Relaxed structures: In0.1875Al0.125Ga0.6875As/In0.4375Ga0.5625As0.3125P0.6875 on GaAs(001)

Each layer is strained to the substrate's lattice, and an alloy is one quasirandom cell.

A superlattice of the two layers (Al2As30Ga32In14P18), relaxed in r2SCAN:
96
Lattice="7.9917 0 0 0 7.9917 0 0 0 34.6557" pbc="T T T"
Ga 0.017 4.007 0.654
Ga 3.971 4.011 0.743
In 0.031 7.98 0.711
In 3.964 7.973 0.738
As 6.023 3.995 2.121
As 1.96 4.019 2.165
As 6.002 0.002 2.325
As 1.987 7.98 2.388
Ga 6.017 2.052 3.643
Ga 6.017 5.941 3.64
Ga 1.97 2.06 3.66
Ga 1.967 5.938 3.693
As 3.998 2.105 5.025
As 4.005 5.891 5.033
As 7.985 2.008 5.124
As 7.974 5.984 5.133
Ga 4 3.997 6.542
Ga 7.988 3.995 6.549
In 3.998 0.003 6.556
Al 7.987 0 6.57
As 1.998 3.987 7.962
As 5.994 3.993 7.966
As 6.087 0.001 8.104
As 1.9 7.989 8.099
Ga 1.981 5.937 9.448
Ga 6.011 5.941 9.45
Al 1.98 2.04 9.451
Ga 6.012 2.049 9.453
As 3.997 2.083 10.837
As 3.999 5.91 10.843
As 0.001 2.11 10.886
As 7.99 5.883 10.892
In 4.011 0.004 12.389
In 7.981 0.004 12.402
Ga 4.001 3.993 12.356
Ga 7.988 3.993 12.432
As 2.031 3.986 13.828
As 5.961 3.995 13.847
As 2.006 0.011 14.007
As 5.99 0.001 14.051
Ga 2.029 2.038 15.347
Ga 2.024 5.954 15.305
Ga 5.966 2.05 15.371
Ga 5.966 5.941 15.365
As 0.014 2.094 16.726
As 0.03 5.893 16.694
As 3.985 1.995 16.835
As 3.963 5.986 16.801
Ga 0.072 4.008 18.209
Ga 3.933 4.004 18.223
In 0.024 7.975 18.243
Ga 3.969 7.968 18.285
As 6.003 4.071 19.528
P 1.998 3.993 19.615
P 2.082 0.007 19.745
P 5.907 7.902 19.65
Ga 2.012 2.049 21.033
Ga 2.014 5.949 21.003
Ga 5.983 5.987 21.02
In 5.989 1.996 21.078
P 0.005 5.92 22.325
P 3.997 5.904 22.34
P 0.121 2.077 22.469
P 3.882 2.092 22.47
Ga 0 4.047 23.796
Ga 4.005 4.039 23.79
In 3.957 7.954 23.846
In 0.051 7.944 23.87
P 5.981 4.021 25.109
As 2.023 4.118 25.243
P 5.989 7.991 25.322
P 2.016 7.876 25.445
In 5.966 2.07 26.746
In 2.022 2.009 26.788
In 5.929 5.945 26.787
Ga 2.061 5.993 26.83
As 0.097 5.908 28.242
P 3.891 5.992 28.337
As 7.982 2.09 28.367
As 4.001 1.982 28.456
Ga 3.916 4.066 29.733
Ga 0.086 4.04 29.778
Ga 3.957 7.901 29.81
In 0.015 7.951 29.836
As 5.985 4.12 31.048
P 2.015 4.011 31.169
P 5.876 7.861 31.208
P 2.095 7.982 31.302
Ga 2.035 2.049 32.563
In 5.959 2.011 32.555
Ga 2.017 5.948 32.576
Ga 5.965 5.972 32.611
P 0.099 2.08 33.933
P 0.005 5.913 33.885
P 3.982 5.885 33.946
P 3.896 2.103 34.014
